Relaxed surfaces of MgNa2O2 (Immm)

Miller indices refer to the conventional cell with roughly a = 4.3 Å, b = 3.0 Å, c = 10.3 Å. A slab's termination, or an adsorbate's site, needn't be the most stable one. Unless it was free, the lattice is the bulk crystal's, which may come from another functional.

A (101) slab (4 Mg, 8 Na and 8 O atoms), relaxed in r2SCAN:
20
Lattice="3.0183 0 0 1.5092 5.6952 0 0 0 29.3376" pbc="T T F"
Na 3.018 2.635 7.52
O 1.509 1.196 8.188
Mg 1.509 5.6 8.575
O 3.018 4.316 9.075
Na 1.509 2.77 9.846
Na 3.018 4.543 11.439
O 1.509 2.958 12.144
Mg 3.018 1.69 12.66
O 1.509 0.422 13.167
Na 1.509 4.525 13.838
Na 1.509 0.53 15.5
O 1.509 4.634 16.17
Mg 3.018 3.366 16.677
O 1.509 2.098 17.194
Na 3.018 0.513 17.899
Na 1.509 2.286 19.491
O 3.018 0.739 20.263
Mg 3.018 5.151 20.763
O 1.509 3.86 21.15
Na 3.018 2.42 21.818

A (110) slab (12 Mg, 24 Na and 24 O atoms), relaxed in r2SCAN with the first 24 atoms held:
60
Lattice="5.8918 0 0 -1.0876 9.4943 0 0 0 29.7335" pbc="T T F"
O 2.381 1.674 12.381
O -0.061 2.91 12.381
O 4.783 6.421 12.381
O 2.341 7.657 12.381
Na 4.313 1.656 13.624
Mg 1.546 3.056 13.624
Na 4.672 4.456 13.624
Na 0.823 6.403 13.624
Mg 3.948 7.803 13.624
Na 1.182 9.203 13.624
O 3.154 3.202 14.867
O 0.712 4.438 14.867
O -0.336 7.949 14.867
O 3.114 9.185 14.867
Na 3.043 1.236 16.11
Na 5.086 3.184 16.11
Mg 2.319 4.584 16.11
Na -0.447 5.984 16.11
Na 1.596 7.931 16.11
Mg 4.722 9.331 16.11
O 4.975 1.218 17.352
O 3.927 4.73 17.352
O 1.485 5.965 17.352
O 0.437 9.477 17.352
O 1.573 3.217 8.236
Na 5.367 3.187 8.619
Na 2.875 1.598 8.702
Na -0.598 6.147 8.732
Na 1.89 7.993 8.817
Mg 2.345 4.691 9.035
Mg 4.771 9.393 9.26
O 3.96 7.741 9.399
O 4.053 4.714 9.84
O 1.392 6.117 9.824
O 1.719 0.119 9.877
O 4.964 1.412 9.896
Mg 3.323 6.555 10.959
Mg 0.843 1.673 11.117
Na 3.562 0.086 11.167
Na 3.894 2.92 11.179
Na 0.011 4.861 11.158
Na 0.367 7.635 11.153
Na 3.498 0.004 18.58
Na 3.855 2.779 18.575
Na -0.028 4.72 18.555
Mg 3.022 5.967 18.617
Na 0.304 7.553 18.566
Mg 0.542 1.085 18.774
O 4.793 6.228 19.838
O 2.474 1.523 19.909
O -0.187 2.925 19.894
O 2.147 7.521 19.857
O 4.71 9.393 20.334
Mg 3.899 7.741 20.474
Mg 1.521 2.949 20.698
Na 0.888 9.141 20.917
Na 4.464 1.492 21.002
Na 0.991 6.041 21.032
Na 4.39 4.452 21.115
O 2.293 4.422 21.498

A (013) slab (6 Mg, 12 Na and 12 O atoms), relaxed in r2SCAN:
30
Lattice="4.3812 0 0 -2.1906 6.938 0 0 0 26.7832" pbc="T T F"
Na 2.191 1.287 7.097
O 0 5.833 7.426
Na 2.191 6.565 7.678
O 0 2.029 7.796
Mg 0 3.98 7.918
Na 0 6.339 9.654
O 0 3.965 9.843
Mg 0 1.953 9.961
Na 2.191 4.645 10.241
O 2.191 6.911 10.154
O 0 1.993 12.013
Na 0 4.31 12.049
Mg 2.191 6.935 12.239
Na 2.191 2.634 12.49
O 2.191 4.932 12.496
O 0 0.037 14.287
Na 0 2.334 14.294
Mg 2.191 4.972 14.545
Na 2.191 0.658 14.734
O 2.191 2.975 14.77
Na 0 0.324 16.542
O 2.191 4.995 16.629
Mg 2.191 3.015 16.822
O 2.191 1.004 16.94
Na 0 5.567 17.129
Mg 2.191 0.989 18.865
O 2.191 2.939 18.987
Na 2.191 5.341 19.105
O 0 6.073 19.357
Na 0 3.682 19.686

A (100) slab (6 Mg, 12 Na and 12 O atoms), relaxed in r2SCAN:
30
Lattice="3.0183 0 0 0 10.5142 0 0 0 25.7731" pbc="T T F"
Mg 0 0 7.355
Na 0 2.917 7.421
Na 0 7.597 7.421
O 1.509 1.356 7.484
O 1.509 9.158 7.484
O 0 3.887 9.548
O 0 6.627 9.548
Na 1.509 2.126 9.622
Mg 1.509 5.257 9.555
Na 1.509 8.388 9.622
Mg 0 0 11.804
O 1.509 1.369 11.812
Na 0 3.102 11.782
Na 0 7.412 11.782
O 1.509 9.145 11.812
Na 1.509 2.155 13.991
O 0 3.888 13.961
Mg 1.509 5.257 13.969
O 0 6.626 13.961
Na 1.509 8.359 13.991
Mg 0 0 16.218
O 1.509 1.37 16.225
Na 0 3.131 16.151
Na 0 7.384 16.151
O 1.509 9.144 16.225
O 0 3.901 18.289
O 0 6.613 18.289
Na 1.509 2.34 18.352
Mg 1.509 5.257 18.419
Na 1.509 8.174 18.352
